Relaxed structures: Sb3Rh on amorphous SiO2

The learned potential PET-MAD made the oxide and the electrode by melting and quenching. DFT then relaxed the atoms toward forces of 0.1 eV/Å.

A periodic stack of oxide and electrode (O68Rh12Sb36Si34), relaxed in r2SCAN:
150
Lattice="10.5 0 0 0 10.5 0 0 0 27.1026" pbc="T T T"
O 6.729 7.578 0.073
O 5.252 5.362 0.368
Si 3.401 8.514 0.503
Si 5.083 3.814 0.802
O 6.589 3.223 0.929
O 9.255 3.995 0.858
Si 0.143 4.855 0.971
Si 5.779 6.729 1.059
O 1.475 3.961 1.23
O 4.498 7.67 1.339
O 7.13 9.974 1.25
O 2.748 9.574 1.515
Si 8.045 3.249 1.661
O 8.487 1.712 1.873
O 2.362 1.649 1.963
O 4.082 3.731 2.086
Si 2.525 3.232 2.226
O 10.461 5.863 2.223
Si 7.932 0.285 2.393
O 6.661 6.341 2.363
Si 2.496 0.188 2.638
O 9.16 9.85 2.831
O 7.772 4.006 3.072
O 1.165 10.276 3.432
O 6.947 0.563 3.641
Si 7.303 5.473 3.577
O 3.698 0.289 3.72
Si 10.226 6.363 3.74
O 2.153 3.596 3.753
O 0.112 7.914 3.831
Si 10.343 9.484 3.858
O 8.656 6.176 4.148
O 4.736 7.604 4.281
O 6.114 5.313 4.684
O 0.77 5.614 4.731
O 10.473 1.955 4.891
Si 2.012 4.62 4.993
Si 4.831 6.194 5.147
Si 6.699 0.438 5.231
O 3.448 5.358 5.22
Si 3.821 0.493 5.322
O 9.9 9.918 5.362
O 5.287 1.188 5.582
O 6.465 9.351 5.585
Si 5.091 8.479 5.651
Si 9.621 0.925 5.891
O 2.548 1.3 5.888
O 8.003 1.073 6.005
O 3.889 9.511 6.006
Si 1.16 2.124 6.059
O 1.601 3.671 6.262
O 5.167 7.075 6.526
O 0.135 1.363 7.144
Sb 2.583 6.255 8.747
Sb 5.534 3.287 9.007
Sb 5.215 0.236 9.092
Sb 9.522 4.842 9.071
Sb 9.031 9.043 9.389
Sb 8.441 2.213 9.801
Sb 5.034 7.443 9.768
Sb 7.827 6.636 10.419
Sb 2.674 10.4 10.369
Rh 3.984 4.777 10.477
Sb 0.966 7.941 10.649
Rh 1.062 5.293 10.705
Sb 2.131 2.893 10.79
Rh 6.21 1.645 11.136
Rh 5.096 9.479 11.492
Sb 7.662 10.041 11.774
Sb 6.096 4.085 12.054
Sb 9.995 1.832 12.266
Sb 9.932 4.795 12.678
Sb 2.899 5.84 12.679
Rh 3.788 3.299 12.903
Sb 4.283 0.793 13.072
Rh 7.617 5.995 13.063
Sb 5.399 7.487 13.1
Sb 9.688 7.615 13.87
Sb 1.553 3.134 14.224
Sb 0.716 10.322 14.43
Sb 7.346 0.388 14.728
Rh 1.122 5.736 14.689
Rh 4.881 9.49 14.799
Sb 4.672 4.097 15.251
Sb 7.898 5.527 15.647
Rh 5.572 6.593 15.633
Sb 2.945 7.532 15.596
Rh 9.252 9.415 15.891
Rh 1.099 1.64 16.242
Sb 3.401 0.485 16.442
Sb 6.749 2.45 16.611
Sb 6.726 8.746 16.628
Sb 10.316 7.111 16.787
Sb 2.008 4.399 16.908
Rh 1.492 9.334 16.937
Sb 9.617 3.135 17.325
Sb 10.017 0.277 17.941
Sb 4.386 6.044 17.947
Sb 4.755 1.756 18.623
Sb 3.032 8.419 18.862
Sb 5.634 9.604 19.198
O 10.3 7.843 20.021
O 0.785 2.429 20.627
O 0.26 5.188 20.771
O 1.477 10.211 21.004
Si 0.438 8.917 21.14
Si 10.259 6.667 21.206
Si 0.15 3.708 21.45
Si 1.377 1.246 21.615
O 9.106 3.363 21.694
O 9.591 9.568 21.768
O 8.799 6.51 21.912
O 0.789 7.609 22.127
O 2.721 1.968 22.222
O 6.565 3.26 22.349
O 3.635 7.298 22.494
O 8.171 1.01 22.584
Si 8.044 2.603 22.627
O 6.438 7.628 22.577
O 0.322 1.096 22.848
Si 9.498 0.164 22.935
O 0.962 3.791 22.866
O 3.383 4.667 22.867
Si 2.495 3.323 23.146
Si 7.75 6.818 23.11
Si 4.997 7.768 23.308
Si 3.355 6.107 23.631
O 7.144 5.49 23.782
Si 6.691 3.967 23.851
O 4.863 9.262 23.878
O 8.055 3.104 24.202
O 8.487 7.622 24.292
O 4.723 6.584 24.445
O 9.496 10.026 24.396
O 2.857 2.893 24.659
O 5.405 3.644 24.73
O 2.126 6.133 24.684
O 4.701 1.063 25.023
Si 9.443 8.6 25.142
Si 4.313 2.591 25.3
O 0.398 7.954 25.312
Si 5.024 10.014 25.296
O 6.54 9.847 25.819
Si 1.324 6.795 25.939
O 4.027 9.364 26.381
O 8.853 8.903 26.615
O 0.412 5.686 26.703
O 4.26 2.897 26.866
O 2.315 7.473 27.019
Si 7.305 9.08 27.021

A periodic stack of oxide and electrode (O68Rh12Sb36Si34), relaxed in r2SCAN:
150
Lattice="10.5 0 0 0 10.5 0 0 0 27.809" pbc="T T T"
O 5.073 1.878 0.102
O 8.053 8.825 0.557
Si 9.425 7.967 0.802
Si 6.578 9.271 1.025
O 2.984 0.635 1.064
O 10.367 9.087 1.443
Si 5.616 1.697 1.608
O 6.395 0.281 1.697
O 9.641 6.653 1.768
O 6.298 8.1 2.082
O 6.224 3.121 2.195
O 0.831 0.743 2.271
O 1.781 6.416 2.399
O 3.928 4.742 2.489
Si 2.425 1.077 2.564
O 4.282 1.971 2.649
Si 10.348 10.08 2.695
Si 0.231 6.029 2.818
O 0.183 4.407 2.923
Si 4.838 3.521 3.038
O 8.893 0.192 3.18
Si 3.168 6.044 3.167
O 1.992 2.516 3.287
O 4.248 7.238 3.26
Si 5.772 7.713 3.531
O 2.956 10.428 3.618
Si 0.641 3.194 3.916
O 0.402 9.278 3.988
O 9.776 2.376 4.269
O 6.662 6.582 4.322
O 10.364 6.562 4.3
O 5.97 9.051 4.431
Si 8.807 1.095 4.553
O 5.066 3.78 4.591
O 2.752 5.762 4.691
O 7.255 1.476 4.974
Si 3.243 10.393 5.21
O 4.374 1.085 5.377
O 1.226 3.696 5.354
Si 0.325 9.694 5.55
O 9.559 0.22 5.729
Si 2.108 4.926 5.907
Si 7.018 6.46 5.929
Si 10.227 6.749 5.895
O 3.974 9.102 5.922
O 1.754 10.418 5.927
Si 5.907 1.322 5.95
Si 5.61 9.061 6.028
Si 5.048 4.059 6.199
O 8.634 6.373 6.221
O 0.01 8.298 6.326
O 6.16 5.202 6.503
O 0.946 5.876 6.611
O 3.503 4.423 6.675
O 6.347 7.769 6.662
O 6.184 10.413 6.734
O 5.681 2.682 6.821
Sb 3.876 9.106 9.361
Sb 10.365 10.104 9.373
Sb 8.374 1.761 9.51
Sb 2.641 1.994 9.462
Sb 10.488 3.599 9.938
Sb 9.842 7.205 9.934
Sb 6.504 9.694 10.337
Rh 2.163 10.388 10.911
Sb 4.499 7.083 11.406
Sb 3.901 3.564 11.54
Sb 1.634 7.861 11.637
Sb 7.024 4.63 11.822
Rh 1.509 2.626 11.937
Rh 8.84 2.716 12.017
Sb 10.392 0.531 12.11
Sb 8.294 7.248 12.364
Sb 6.428 1.229 12.551
Rh 6.117 8.761 12.817
Sb 0.086 4.57 13.034
Sb 3.711 10.081 12.992
Rh 4.147 2.03 13.821
Sb 5.431 4.422 14.339
Sb 0.906 8.328 14.421
Sb 1.565 2.066 14.568
Sb 7.65 9.993 14.558
Rh 10.155 0.063 14.659
Sb 8.885 2.585 14.787
Sb 5.662 7.347 14.942
Sb 2.314 5.81 15.164
Rh 2.543 10.156 15.373
Sb 8.686 5.606 15.674
Rh 0.505 4.147 15.887
Sb 5.277 1.467 16.094
Rh 6.917 3.602 16.353
Sb 3.397 8.079 16.722
Rh 2.925 2.29 16.818
Rh 10.355 1.541 16.983
Sb 9.594 9.496 17.111
Rh 7.042 10.348 17.059
Sb 4.673 4.273 17.701
Sb 6.222 8.07 17.746
Sb 10.484 6.012 17.899
Sb 1.853 0.064 17.952
Sb 8.181 2.176 18.223
Sb 1.017 3.329 18.424
Sb 7.596 5.129 18.5
Sb 4.009 2.068 19.379
Sb 6.419 0.462 19.598
O 9.351 9.129 20.345
O 1.736 8.336 20.924
O 7.313 7.617 21.206
Si 0.297 9.041 21.205
O 0.657 0.111 21.367
O 4.544 8.132 21.404
O 2.971 6.117 21.588
Si 8.483 8.653 21.692
Si 2.976 7.725 21.783
O 5.54 5.712 21.853
Si 5.882 7.311 21.942
O 1.296 2.461 22.278
O 9.954 8.259 22.41
O 3.577 3.801 22.52
Si 4.085 5.325 22.482
Si 0.795 0.986 22.693
O 7.751 9.564 22.85
Si 2.138 3.481 23.21
O 2.744 8.031 23.37
O 6.112 7.708 23.499
O 1.279 4.826 23.551
O 9.965 0.93 23.679
O 1.71 0.212 23.835
O 4.108 5.919 24.003
Si 7.038 8.868 24.157
O 2.425 2.759 24.618
Si 3.294 7.174 24.653
Si 0.414 0.248 24.869
O 10.156 6.489 24.853
Si 0.919 5.482 25.011
O 8.165 8.196 25.104
O 6.062 9.809 25.052
O 0.023 9.274 25.374
O 2.113 6.469 25.51
Si 9.681 7.88 25.572
O 4.114 8.131 25.655
O 0.61 1.39 26.017
Si 1.551 2.739 25.981
O 0.767 4.182 26.024
Si 4.885 9.469 26.141
O 3.827 0.195 26.349
O 2.643 2.541 27.145
O 9.826 7.503 27.132
Si 3.594 1.289 27.535
O 5.566 9.196 27.583
